Relaxed structures: Fm-3m Al(110) on Immm Na2PtO2(001)

4 cells of Al(110) on 3 of Na2PtO2(001), with [1-10] along [110]; the film is strained by −1.2% and −3.4% in the plane and +2.6% along its normal. The learned potential PET-MAD placed the film on the substrate, for up to three pairs of terminations. DFT then relaxed up to 6 Å on each side of the interface, with the rest of the substrate held and the rest of the film rigid, and the same atoms of each slab alone.

The interface (Al36Na24O24Pt12), relaxed in r2SCAN+rVV10:
96
Lattice="3.1359 4.5388 0 -6.2719 4.5388 0 0 0 44.8" pbc="T T F"
Na -0.001 0.01 7.057
Na -3.137 4.548 7.057
Na -0.001 4.549 7.057
O -3.131 2.278 7.228
O 0.005 2.278 7.228
O -3.131 6.817 7.228
Pt -1.564 2.269 8.528
Pt -4.7 6.808 8.528
Pt -1.564 6.808 8.528
O -3.131 2.271 9.86
O 0.005 2.271 9.86
O -3.131 6.81 9.86
Na -3.139 4.54 10.245
Na -0.003 4.54 10.245
Na 3.133 4.54 10.245
Na -1.562 2.269 11.593
Na -4.698 6.808 11.593
Na -1.562 6.808 11.593
O -4.704 4.539 11.948
O -1.568 4.539 11.948
O 1.568 4.539 11.948
Pt 0 0 13.273
Pt -3.136 4.539 13.273
Pt 0 4.539 13.273
O -4.704 4.539 14.597
O -1.568 4.539 14.597
O 1.568 4.539 14.597
Na -1.568 2.269 14.919
Na 1.568 2.269 14.919
Na -1.568 6.808 14.919
Na 0 0 16.302
Na -3.136 4.539 16.302
Na 0 4.539 16.302
O -3.136 2.269 16.624
O 0 2.269 16.624
O -3.136 6.808 16.624
Pt -1.568 2.269 17.948
Pt 1.568 2.269 17.948
Pt -1.568 6.808 17.948
O 0 2.27 19.267
O -3.132 6.809 19.268
O -0.004 6.808 19.268
Na -6.247 4.537 19.612
Na -3.136 4.539 19.638
Na -0.024 4.541 19.612
Na -1.574 2.278 20.942
Na -4.697 6.801 20.943
Na -1.568 6.808 21.002
O 1.568 4.54 21.268
O -4.622 4.538 21.413
O -1.65 4.54 21.413
Pt 0.02 4.55 22.638
Pt 3.116 4.524 22.639
Pt -3.136 4.536 22.823
Na -1.474 2.225 23.934
Na 1.469 2.308 23.94
O 1.568 4.535 23.876
O -4.855 4.531 24.129
O -1.416 4.538 24.128
Na -1.566 6.804 24.169
Al -5.282 4.546 25.997
Al -0.985 4.519 25.996
Al -2.513 2.239 26.497
Al -3.75 6.822 26.497
Al 0.004 2.262 27.394
Al 1.572 4.531 27.516
Al -3.132 4.53 27.709
Al -1.564 6.799 27.814
Al -0.742 4.476 29.055
Al -5.522 4.583 29.055
Al -2.306 2.23 29.153
Al -3.958 6.83 29.153
Al -3.132 4.529 30.532
Al 1.572 4.529 30.539
Al 0.004 2.26 30.554
Al -1.564 6.799 30.562
Al -2.349 2.259 31.997
Al -5.484 4.529 31.997
Al -0.781 4.529 31.997
Al -3.917 6.798 31.997
Al 0.003 2.26 33.459
Al -3.133 4.529 33.459
Al 1.571 4.529 33.459
Al -1.565 6.799 33.459
Al -2.347 2.258 34.875
Al -5.483 4.527 34.875
Al -0.779 4.527 34.875
Al -3.915 6.796 34.875
Al 0.003 2.254 36.349
Al -3.133 4.524 36.349
Al 1.571 4.524 36.349
Al -1.565 6.793 36.349
Al -2.35 2.254 37.735
Al -5.486 4.524 37.735
Al -0.782 4.524 37.735
Al -3.918 6.793 37.735

The strained slab of Fm-3m Al(110) alone (Al36), relaxed in r2SCAN+rVV10:
36
Lattice="3.1359 4.5388 0 -6.2719 4.5388 0 0 0 25.6" pbc="T T F"
Al -2.344 2.258 7.135
Al -5.48 4.528 7.135
Al -0.776 4.528 7.135
Al -3.912 6.797 7.135
Al 0.008 2.258 8.463
Al -3.128 4.528 8.463
Al 1.576 4.528 8.463
Al -1.56 6.797 8.463
Al -2.344 2.258 9.931
Al -5.48 4.528 9.931
Al -0.776 4.528 9.931
Al -3.912 6.797 9.931
Al 0.008 2.258 11.347
Al -3.128 4.528 11.347
Al 1.576 4.528 11.347
Al -1.56 6.797 11.347
Al -2.344 2.258 12.798
Al -5.48 4.528 12.798
Al -0.776 4.528 12.798
Al -3.912 6.797 12.798
Al 0.007 2.259 14.26
Al -3.129 4.528 14.26
Al 1.575 4.528 14.26
Al -1.561 6.798 14.26
Al -2.343 2.257 15.676
Al -5.479 4.526 15.676
Al -0.775 4.526 15.676
Al -3.911 6.796 15.676
Al 0.007 2.253 17.15
Al -3.128 4.522 17.15
Al 1.575 4.523 17.15
Al -1.56 6.792 17.15
Al -2.345 2.253 18.536
Al -5.481 4.523 18.536
Al -0.777 4.523 18.536
Al -3.913 6.792 18.536
